Relaxed crystal structures

TlRu(SO4)2 (R-3), relaxed in r2SCAN:
{"group": "R-3", "cell": {"a": 4.783, "c": 25.208}, "sites": [["Tl", "3a", 0, 0, 0], ["Ru", "3b", 0, 0, 0.5], ["S", "6c", 0, 0, 0.2345], ["O", "6c", 0, 0, 0.2922], ["O", "18f", 0.0161, 0.3027, 0.215]]}

TlFe(SO4)2 (R-3), relaxed in r2SCAN:
{"group": "R-3", "cell": {"a": 4.853, "c": 24.685}, "sites": [["Tl", "3a", 0, 0, 0], ["Fe", "3b", 0, 0, 0.5], ["S", "6c", 0, 0, 0.2346], ["O", "6c", 0, 0, 0.2936], ["O", "18f", 0.0364, 0.3049, 0.2143]]}

TlFeCr2O8 (C2/m), relaxed in r2SCAN:
{"group": "C2/m", "cell": {"a": 8.671, "b": 5.499, "c": 7.82, "beta": 95.37}, "sites": [["Tl", "2c", 0, 0, 0.5], ["Fe", "2a", 0, 0, 0], ["Cr", "4i", 0.3745, 0, 0.2038], ["O", "4i", 0.2249, 0, 0.059], ["O", "4i", 0.3212, 0, 0.3943], ["O", "8j", 0.4798, 0.2488, 0.1791]]}

TlCr3O8 (C2/m), relaxed in r2SCAN:
{"group": "C2/m", "cell": {"a": 8.626, "b": 5.444, "c": 7.802, "beta": 95.45}, "sites": [["Tl", "2c", 0, 0, 0.5], ["Cr", "2a", 0, 0, 0], ["Cr", "4i", 0.3738, 0, 0.2003], ["O", "4i", 0.2224, 0, 0.0569], ["O", "4i", 0.3236, 0, 0.3925], ["O", "8j", 0.4805, 0.2518, 0.1759]]}

TlRu(SO4)2 (C2/m), relaxed in r2SCAN:
{"group": "C2/m", "cell": {"a": 8.13, "b": 5.192, "c": 8.215, "beta": 95.75}, "sites": [["Tl", "2c", 0, 0, 0.5], ["Ru", "2a", 0, 0, 0], ["S", "4i", 0.3791, 0, 0.1897], ["O", "4i", 0.2541, 0, 0.0479], ["O", "4i", 0.3179, 0, 0.3492], ["O", "8j", 0.4901, 0.2316, 0.1785]]}

TlOs(SO4)2 (C2/m), relaxed in r2SCAN:
{"group": "C2/m", "cell": {"a": 8.132, "b": 5.195, "c": 8.259, "beta": 95.51}, "sites": [["Tl", "2c", 0, 0, 0.5], ["Os", "2a", 0, 0, 0], ["S", "4i", 0.3796, 0, 0.1913], ["O", "4i", 0.255, 0, 0.0504], ["O", "4i", 0.3187, 0, 0.3503], ["O", "8j", 0.4908, 0.2317, 0.1796]]}

TlCr2RuO8 (C2/m), relaxed in r2SCAN:
{"group": "C2/m", "cell": {"a": 8.618, "b": 5.503, "c": 7.834, "beta": 95.27}, "sites": [["Tl", "2c", 0, 0, 0.5], ["Ru", "2a", 0, 0, 0], ["Cr", "4i", 0.3746, 0, 0.2013], ["O", "4i", 0.2269, 0, 0.0536], ["O", "4i", 0.3205, 0, 0.391], ["O", "8j", 0.4848, 0.2517, 0.1785]]}

TlNiSb2O8 (Immm), relaxed in r2SCAN:
{"group": "Immm", "cell": {"a": 6.243, "b": 6.501, "c": 7.102}, "sites": [["Tl", "2a", 0, 0, 0], ["Ni", "2b", 0, 0.5, 0.5], ["Sb", "4f", 0.2541, 0.5, 0], ["O", "4i", 0, 0, 0.3196], ["O", "4j", 0.5, 0, 0.3212], ["O", "8n", 0.2784, 0.1965, 0]]}

TlPdSb2O8 (Immm), relaxed in r2SCAN:
{"group": "Immm", "cell": {"a": 6.352, "b": 6.638, "c": 7.133}, "sites": [["Tl", "2a", 0, 0, 0], ["Pd", "2b", 0, 0.5, 0.5], ["Sb", "4f", 0.2535, 0.5, 0], ["O", "4i", 0, 0, 0.322], ["O", "4j", 0.5, 0, 0.3232], ["O", "8n", 0.266, 0.2039, 0]]}

TlPdSb2O8 (P-1), relaxed in r2SCAN:
{"group": "P-1", "cell": {"a": 9.624, "b": 5.814, "c": 5.242, "alpha": 89.56, "beta": 94.42, "gamma": 90.71}, "sites": [["Pd", "2i", 0.25, 0.6624, 0.2468], ["Tl", "2i", 0.2512, 0.3266, 0.7488], ["Sb", "2i", -0.0018, 0.1568, 0.2483], ["Sb", "2i", 0.5022, 0.1565, 0.2511], ["O", "2i", 0.1106, 0.9049, 0.442], ["O", "2i", 0.3884, 0.901, 0.0591], ["O", "2i", 0.1067, 0.1015, 0.9441], ["O", "2i", 0.3936, 0.0994, 0.5564], ["O", "2i", 0.1241, 0.3972, 0.3935], ["O", "2i", 0.378, 0.3912, 0.1036], ["O", "2i", 0.1336, 0.6276, 0.9186], ["O", "2i", 0.3667, 0.6271, 0.5762]]}

TlPdSb2O8 (P-1), relaxed in r2SCAN:
{"group": "P-1", "cell": {"a": 5.807, "b": 4.798, "c": 5.633, "alpha": 90, "beta": 110.39, "gamma": 87.83}, "sites": [["Pd", "1a", 0, 0, 0], ["Sb", "1f", 0.5, 0, 0.5], ["Tl", "1g", 0, 0.5, 0.5], ["Sb", "1e", 0.5, 0.5, 0], ["O", "2i", 0.8261, 0.3058, 0.1294], ["O", "2i", 0.3683, 0.2803, 0.6864], ["O", "2i", 0.169, 0.8492, 0.3567], ["O", "2i", 0.6357, 0.7669, 0.8153]]}

TlPdSb2O8 (Immm), relaxed in HSE06:
{"group": "Immm", "cell": {"a": 6.298, "b": 6.615, "c": 7.169}, "sites": [["Tl", "2a", 0, 0, 0], ["Pd", "2b", 0, 0.5, 0.5], ["Sb", "4f", 0.2533, 0.5, 0], ["O", "4i", 0, 0, 0.3229], ["O", "4j", 0.5, 0, 0.3253], ["O", "8n", 0.2662, 0.2034, 0]]}

TlRu(SO4)2 (C2/m), relaxed in HSE06:
{"group": "C2/m", "cell": {"a": 8.239, "b": 5.168, "c": 8.406, "beta": 94.57}, "sites": [["Tl", "2c", 0, 0, 0.5], ["Ru", "2a", 0, 0, 0], ["S", "4i", 0.3724, 0, 0.1865], ["O", "4i", 0.2477, 0, 0.0531], ["O", "4i", 0.3137, 0, 0.3435], ["O", "8j", 0.4801, 0.2319, 0.1726]]}

TlPdNb2O8 (P-1), relaxed in r2SCAN:
{"group": "P-1", "cell": {"a": 5.81, "b": 4.848, "c": 5.679, "alpha": 89.82, "beta": 111.39, "gamma": 88.21}, "sites": [["Pd", "1a", 0, 0, 0], ["Nb", "1f", 0.5, 0, 0.5], ["Tl", "1g", 0, 0.5, 0.5], ["Nb", "1e", 0.5, 0.5, 0], ["O", "2i", 0.8238, 0.3031, 0.1171], ["O", "2i", 0.3759, 0.2819, 0.6879], ["O", "2i", 0.1654, 0.8408, 0.3567], ["O", "2i", 0.6225, 0.7731, 0.8093]]}
